Relaxed structures: GaSb/In0.625Al0.375As0.75Sb0.25 on GaSb(001)

Each layer is strained to the substrate's lattice, and an alloy is one quasirandom cell.

A superlattice of the two layers (Al7As19Ga24In17Sb29), relaxed in r2SCAN:
96
Lattice="8.6394 0 0 0 8.6394 0 0 0 36.2227" pbc="T T T"
Ga 0.004 4.327 0.815
Ga 4.31 4.329 0.768
Ga 4.337 8.622 0.751
Ga 8.614 8.621 0.8
Sb 2.169 4.333 2.313
Sb 6.464 4.313 2.307
Sb 2.168 8.615 2.275
Sb 6.463 8.636 2.32
Ga 2.166 2.146 3.795
Ga 6.468 2.16 3.832
Ga 2.166 6.484 3.835
Ga 6.468 6.47 3.828
Sb 0.006 2.155 5.331
Sb 8.636 6.481 5.343
Sb 4.308 2.154 5.351
Sb 4.318 6.481 5.362
Ga 0 0.001 6.865
Ga 4.317 0.001 6.881
Ga 0.002 4.316 6.857
Ga 4.315 4.316 6.874
Sb 2.154 -0.001 8.398
Sb 6.482 0.002 8.391
Sb 2.154 4.32 8.393
Sb 6.483 4.318 8.387
Ga 2.156 2.163 9.917
Ga 6.481 2.16 9.912
Ga 2.155 6.478 9.921
Ga 6.481 6.48 9.914
Sb 4.321 2.161 11.432
Sb 8.636 2.161 11.438
Sb 4.32 6.482 11.438
Sb 8.637 6.481 11.445
Ga 0.005 0.006 12.966
Ga 4.314 0.006 12.962
Ga 4.327 4.318 12.957
Ga 8.63 4.317 12.964
Sb 2.16 0.014 14.497
Sb 6.479 0.007 14.475
Sb 2.16 4.313 14.466
Sb 6.477 4.32 14.501
Ga 6.48 2.149 16.022
Ga 2.162 2.182 16.03
Ga 2.16 6.465 15.985
Ga 6.481 6.499 16.01
Sb 4.325 2.167 17.538
Sb 8.636 2.168 17.544
Sb 0.013 6.488 17.509
Sb 4.309 6.489 17.499
In 4.359 4.347 19.263
In 8.605 4.345 19.282
In 0.073 8.633 19.277
In 4.241 8.631 19.264
As 2.172 4.319 20.711
As 6.471 4.413 20.849
As 2.165 0.006 20.87
Sb 6.469 8.553 20.93
In 2.178 2.236 22.308
In 2.176 6.407 22.294
In 6.464 2.285 22.411
Al 6.47 6.335 22.384
As 8.56 6.327 23.719
As 0.035 2.292 23.841
As 4.405 6.334 23.778
As 4.287 2.284 23.907
In 0.04 8.597 25.104
Al -0.001 4.347 25.21
In 4.275 8.593 25.206
Al 4.328 4.35 25.276
As 2.128 4.433 26.517
As 6.526 4.328 26.615
As 2.115 8.533 26.699
Sb 6.523 0.009 26.826
In 2.085 2.225 28.026
Al 2.052 6.42 27.999
Al 6.598 2.332 28.121
Al 6.595 6.326 28.114
As 0.037 6.411 29.455
Sb 4.288 6.405 29.455
Sb 4.404 2.23 29.591
As 8.575 2.229 29.571
In 0.027 8.605 30.967
In 0 4.361 31.146
In 4.255 8.591 31.149
In 4.325 4.373 31.339
As 2.094 8.634 32.618
As 2.108 4.321 32.723
Sb 6.517 8.523 32.746
As 6.532 4.442 32.789
In 2.125 2.133 34.179
In 6.503 2.24 34.238
In 2.123 6.501 34.187
Al 6.506 6.384 34.299
As 4.389 6.466 35.628
As 4.302 2.16 35.694
As 8.561 6.466 35.695
As 0.009 2.159 35.759
